Relaxed surfaces of TiAl5 (P2/m)

Miller indices refer to the conventional cell with roughly a = 3.9 Å, b = 3.9 Å, c = 6.4 Å, beta = 103.2°. A slab's termination, or an adsorbate's site, needn't be the most stable one. Unless it was free, the lattice is the bulk crystal's, which may come from another functional.

A (001) slab (15 Al and 3 Ti atoms), relaxed in r2SCAN:
18
Lattice="3.8665 0 0 0 3.9409 0 0 0 31.3839" pbc="T T F"
Al 1.933 0.081 7.407
Al 0 2.047 7.399
Ti 0 0.062 9.442
Al 1.933 2.042 9.424
Al 0 2.093 11.441
Al 1.933 0.136 11.503
Al 1.933 2.419 13.62
Al 0 0.461 13.679
Al 1.933 0.505 15.692
Ti 0 2.475 15.692
Al 0 0.549 17.705
Al 1.933 2.531 17.764
Al 1.933 0.873 19.881
Al 0 2.857 19.943
Ti 0 0.947 21.942
Al 1.933 2.908 21.96
Al 1.933 0.928 23.977
Al 0 2.903 23.985

A (111) slab (25 Al and 5 Ti atoms), relaxed in r2SCAN:
30
Lattice="5.5209 0 0 1.6615 7.3264 0 0 0 24.369" pbc="T T F"
Al 5.656 1.63 7.385
Al 1.614 4.12 7.404
Al 3.136 6.579 7.512
Al 5.869 6.552 7.453
Al 4.328 4.099 7.556
Ti 2.884 1.637 7.701
Al 4.295 2.512 9.816
Ti 0.072 0.113 9.923
Al 2.838 0.081 9.873
Al 1.524 2.557 9.861
Al 3.062 5.031 9.86
Al 5.811 4.997 9.86
Al 1.493 0.977 12.18
Al 4.264 1.024 12.197
Al 3.024 3.45 12.172
Al 5.794 3.497 12.189
Al 1.714 5.9 12.184
Ti 4.475 5.9 12.184
Ti 1.695 4.36 14.446
Al 5.764 1.916 14.508
Al 4.449 4.393 14.496
Al 3.138 6.803 14.509
Al 5.887 6.769 14.509
Al 2.993 1.961 14.553
Ti 4.403 2.837 16.668
Al 2.959 0.374 16.813
Al 3.08 5.248 16.916
Al 5.813 5.22 16.857
Al 0.152 0.353 16.964
Al 1.632 2.844 16.984

A (11-2) slab (25 Al and 5 Ti atoms), relaxed in r2SCAN:
30
Lattice="5.5209 0 0 -0.9412 7.7154 0 0 0 23.7661" pbc="T T F"
Al 2.722 0.001 7.186
Al 3.044 5.111 7.246
Al 1.403 2.499 7.268
Al 4.169 2.472 7.271
Al 0.225 5.146 7.358
Ti 5.47 0.003 7.486
Al 0.034 1.622 9.627
Al 1.485 4.1 9.57
Al 4.25 4.065 9.589
Al 0.387 6.818 9.597
Al 3.136 6.773 9.647
Ti 2.796 1.581 9.662
Al 1.568 5.696 11.848
Al 4.327 5.733 11.835
Al 1.405 0.697 11.931
Al 4.164 0.733 11.918
Ti 0.105 3.215 11.883
Al 2.866 3.215 11.883
Al 0.176 4.807 14.139
Ti 2.935 4.848 14.105
Al 1.654 7.372 14.119
Al 4.246 2.33 14.196
Al 1.482 2.364 14.177
Al 4.404 7.327 14.169
Ti 0.261 6.426 16.28
Al -0.014 1.283 16.408
Al 2.687 1.319 16.52
Al 4.328 3.931 16.498
Al 1.563 3.958 16.495
Al 3.009 6.429 16.58

A (011) slab (50 Al and 10 Ti atoms), relaxed in r2SCAN:
60
Lattice="7.5124 0 0 1.538 7.7303 0 0 0 31.1567" pbc="T T F"
Al 1.508 1.559 7.518
Al 7.051 6.128 7.931
Al 6.385 2.18 7.967
Al 3.674 2.87 8.433
Al 4.401 6.969 8.35
Ti 0.846 3.748 9.069
Ti 1.639 7.59 9.098
Al 4.932 0.511 9.542
Al 5.679 4.362 9.473
Al 2.953 5.25 9.828
Al 2.161 1.361 10.136
Al 7.738 5.891 10.635
Al 6.975 2.034 10.674
Al 4.329 2.647 11.22
Al 5.077 6.517 11.167
Al 1.557 3.583 11.723
Al 2.315 7.377 11.761
Ti 5.591 0.321 12.332
Ti 6.342 4.198 12.31
Al 2.875 0.958 12.849
Al 3.641 4.836 12.815
Al 7.617 1.872 13.374
Al 8.367 5.726 13.373
Al 4.942 2.494 13.939
Al 5.699 6.357 13.933
Al 2.275 3.119 14.493
Al 3.04 6.974 14.502
Al 6.249 0.149 15.038
Al 7.011 4.017 15.039
Ti 3.532 0.792 15.578
Ti 4.301 4.657 15.578
Al 0.816 1.435 16.119
Al 1.592 5.297 16.118
Al 5.563 2.34 16.655
Al 6.327 6.195 16.664
Al 2.904 2.957 17.224
Al 3.661 6.82 17.218
Al 7.748 3.588 17.784
Al 8.498 7.442 17.783
Al 4.19 0.625 18.308
Al 4.961 4.478 18.341
Ti 1.474 1.263 18.825
Ti 2.26 5.116 18.847
Al 6.288 1.937 19.395
Al 7.046 5.731 19.434
Al 4.274 6.667 19.937
Al 3.526 2.797 19.99
Al 0.865 3.423 20.522
Al 1.628 7.28 20.483
Al 4.904 0.223 21.021
Al 5.65 4.064 21.328
Al 2.133 1.073 21.615
Al 2.924 4.952 21.684
Ti 6.963 1.724 22.059
Ti 7.757 5.566 22.087
Al 4.928 6.444 22.724
Al 4.202 2.345 22.806
Al 1.551 3.186 23.226
Al 2.218 7.134 23.19
Al 5.557 0.025 23.639
